Relaxed structures: I4/mmm In(101) on Ccce AuSn4(001)

4 cells of In(101) on 1 of AuSn4(001), with [1-1-1] along [100]; the film is strained by +2.9% and −1.7% in the plane and −0.7% along its normal. The learned potential PET-MAD placed the film on the substrate, for up to three pairs of terminations. DFT then relaxed up to 6 Å on each side of the interface, with the rest of the substrate held and the rest of the film rigid, and the same atoms of each slab alone.

The interface (Au4In20Sn16), relaxed in r2SCAN+rVV10:
40
Lattice="6.5326 0 0 3.2663 5.9015 0 0 0 38.4" pbc="T T F"
Sn 5.284 1.385 6.92
Sn 4.532 4.513 6.929
Au 3.271 0.008 8.142
Sn 1.023 1.556 8.837
Sn 8.782 4.354 8.836
Sn 4.442 1.577 10.104
Sn 5.359 4.329 10.096
Au 0 0.001 11.12
Sn 2.198 1.545 12.188
Sn 7.601 4.356 12.188
Sn 5.464 1.545 13.284
Sn 4.335 4.356 13.284
Au 6.533 5.894 14.402
Sn 1.101 1.561 15.361
Sn 8.691 4.314 15.36
Sn 4.372 1.539 16.583
Sn 5.441 4.354 16.607
Au 9.786 5.881 17.453
Sn 2.116 1.507 18.519
Sn 7.685 4.359 18.587
In 6.57 0.124 20.371
In 5.613 2.984 20.783
In 3.379 0.124 20.944
In 2.542 3.177 21.21
In 7.33 2.01 23.488
In 4.063 1.923 23.635
In 5.636 4.839 23.557
In 8.978 5.108 23.598
In 2.352 0.92 26.249
In 5.618 0.92 26.249
In 3.985 3.871 26.249
In 7.251 3.871 26.249
In 2.373 2.873 28.851
In 5.639 2.873 28.851
In 4.006 5.824 28.851
In 7.272 5.824 28.851
In 4.024 1.877 31.533
In 7.291 1.877 31.533
In 5.658 4.828 31.533
In 8.924 4.828 31.533

The strained slab of I4/mmm In(101) alone (In20), relaxed in r2SCAN+rVV10:
20
Lattice="6.5326 0 0 3.2663 5.9015 0 0 0 24" pbc="T T F"
In 0.805 0.135 6.711
In 4.073 0.139 6.713
In 2.43 3.086 6.713
In 5.698 3.09 6.711
In 4.072 1.997 9.369
In 7.335 1.995 9.368
In 8.97 4.943 9.37
In 5.704 4.95 9.369
In 2.43 0.982 11.996
In 5.697 0.982 11.996
In 4.063 3.932 11.996
In 7.33 3.932 11.996
In 2.451 2.934 14.598
In 5.718 2.934 14.598
In 4.084 5.885 14.598
In 7.351 5.885 14.598
In 4.103 1.938 17.279
In 7.37 1.938 17.279
In 5.736 4.889 17.279
In 9.003 4.889 17.279
